Relaxed structures: Pm-3m Sr3SnO(110) on Cmcm SrSn(010)

3 cells of Sr3SnO(110) on 5 of SrSn(010), with [001] along [100]; the film is strained by +3.4% and −1.2% in the plane and −0.2% along its normal. The learned potential PET-MAD placed the film on the substrate, for up to three pairs of terminations. DFT then relaxed up to 6 Å on each side of the interface, with the rest of the substrate held and the rest of the film rigid, and the same atoms of each slab alone.

The interface (12 O, 32 Sn and 56 Sr atoms), relaxed in r2SCAN+rVV10:
100
Lattice="0 5.0708 0 -22.4978 0 0 0 0 38.4" pbc="T T F"
Sr -21.371 2.539 6.537
Sr -16.872 2.539 6.537
Sr -12.372 2.539 6.537
Sr -7.873 2.539 6.537
Sr -3.373 2.539 6.537
Sn -19.124 0.001 7.048
Sn -14.624 0.001 7.048
Sn -10.124 0.001 7.048
Sn -5.625 0.001 7.048
Sn -1.125 0.001 7.048
Sn -21.372 0.001 9.004
Sn -16.872 0.001 9.004
Sn -12.373 0.001 9.004
Sn -7.873 0.001 9.004
Sn -3.374 0.001 9.004
Sr -19.124 2.537 9.712
Sr -14.624 2.537 9.712
Sr -10.125 2.537 9.712
Sr -5.625 2.537 9.712
Sr -1.126 2.537 9.712
Sr -21.43 5.061 12.439
Sr -16.793 5.061 12.43
Sr -7.868 5.061 12.406
Sr -12.428 5.061 12.471
Sr -3.373 5.061 12.509
Sn -19.132 2.523 13.016
Sn -10.219 2.524 13.079
Sn -5.614 2.525 13.143
Sn -14.542 2.525 13.235
Sn -1.158 2.525 13.194
Sn -16.907 2.523 14.92
Sn -7.945 2.523 14.945
Sn -21.309 2.522 15.051
Sn -3.425 2.525 15.089
Sn -12.314 2.522 15.253
Sr -19.113 5.057 15.428
Sr -10.061 5.056 15.452
Sr -5.862 5.06 15.804
Sr -0.946 5.055 15.869
Sr -14.739 5.056 16
Sr -9.822 2.508 18.14
Sr -17.446 2.507 18.209
Sr -2.578 2.506 18.27
Sr -12.171 5.037 19.447
Sr -19.828 5.036 19.578
Sn -15.89 5.04 19.583
Sn -8.402 5.041 19.611
O -19.426 2.502 19.725
O -11.845 2.503 19.675
Sn -1.001 5.04 19.668
O -4.443 2.502 19.811
Sr -4.707 5.036 19.761
Sr -14.022 2.502 21.123
Sr -21.602 2.501 21.17
Sr -6.61 2.501 21.189
Sr -10.355 2.499 21.548
Sr -17.863 2.499 21.574
Sr -2.855 2.499 21.639
O -15.851 2.499 23.223
O -8.348 2.499 23.229
O -0.847 2.499 23.245
Sn -19.677 5.035 23.192
Sr -15.766 5.035 23.172
Sn -12.165 5.035 23.182
Sr -8.308 5.035 23.21
Sn -4.69 5.035 23.245
Sr -0.774 5.034 23.205
Sr -21.454 2.498 25.008
Sr -17.704 2.498 25.008
Sr -13.954 2.498 25.008
Sr -10.205 2.498 25.008
Sr -6.455 2.498 25.008
Sr -2.705 2.498 25.008
O -19.589 2.498 26.79
O -12.09 2.498 26.79
O -4.59 2.498 26.79
Sr -19.52 5.036 26.798
Sn -15.906 5.037 26.828
Sr -12.021 5.036 26.798
Sn -8.406 5.037 26.828
Sr -4.521 5.036 26.798
Sn -0.907 5.037 26.828
Sr -21.585 2.501 28.456
Sr -14.086 2.501 28.456
Sr -6.587 2.501 28.456
Sr -17.822 2.5 28.846
Sr -10.322 2.5 28.846
Sr -2.823 2.5 28.846
Sn -19.669 5.037 30.315
Sn -12.17 5.037 30.315
Sn -4.671 5.037 30.315
O -15.535 2.502 30.452
O -8.036 2.502 30.452
O -0.537 2.502 30.452
Sr -15.933 5.037 30.523
Sr -8.434 5.037 30.523
Sr -0.935 5.037 30.523
Sr -21.011 2.503 31.856
Sr -13.512 2.503 31.856
Sr -6.013 2.503 31.856

The strained slab of Pm-3m Sr3SnO(110) alone (12 O, 12 Sn and 36 Sr atoms), relaxed in r2SCAN+rVV10:
60
Lattice="0 5.0708 0 -22.4978 0 0 0 0 26.88" pbc="T T F"
Sr -17.257 2.493 6.596
Sr -9.758 2.492 6.596
Sr -2.258 2.493 6.596
O -19.267 2.492 8.004
O -11.766 2.492 8.003
O -4.267 2.494 8.004
Sr -19.688 5.028 7.952
Sr -12.188 5.027 7.953
Sr -4.688 5.027 7.954
Sn -15.93 5.028 8.165
Sn -8.431 5.028 8.165
Sn -0.931 5.028 8.166
Sr -21.56 2.492 9.639
Sr -14.063 2.492 9.641
Sr -6.563 2.492 9.639
Sr -17.837 2.492 9.985
Sr -10.337 2.492 9.985
Sr -2.838 2.492 9.985
Sn -19.668 5.027 11.613
Sn -12.17 5.027 11.613
Sn -4.67 5.027 11.613
O -15.829 2.491 11.664
O -8.33 2.491 11.665
O -0.831 2.491 11.665
Sr -15.787 5.027 11.655
Sr -8.288 5.027 11.655
Sr -0.788 5.027 11.655
Sr -21.444 2.491 13.44
Sr -17.694 2.491 13.44
Sr -13.944 2.491 13.44
Sr -10.195 2.491 13.44
Sr -6.445 2.491 13.44
Sr -2.695 2.491 13.44
O -19.579 2.491 15.222
O -12.079 2.491 15.222
O -4.58 2.491 15.222
Sr -19.51 5.029 15.229
Sr -12.011 5.029 15.229
Sr -4.511 5.029 15.229
Sn -15.896 5.03 15.26
Sn -8.396 5.03 15.26
Sn -0.897 5.03 15.26
Sr -21.575 2.494 16.888
Sr -14.076 2.494 16.888
Sr -6.577 2.494 16.888
Sr -17.811 2.493 17.278
Sr -10.312 2.493 17.278
Sr -2.813 2.493 17.278
Sn -19.659 5.03 18.747
Sn -12.16 5.03 18.747
Sn -4.661 5.03 18.747
O -15.525 2.495 18.884
O -8.026 2.495 18.884
O -0.526 2.495 18.884
Sr -15.923 5.03 18.954
Sr -8.424 5.03 18.954
Sr -0.925 5.03 18.954
Sr -21.001 2.496 20.287
Sr -13.502 2.496 20.287
Sr -6.003 2.496 20.287
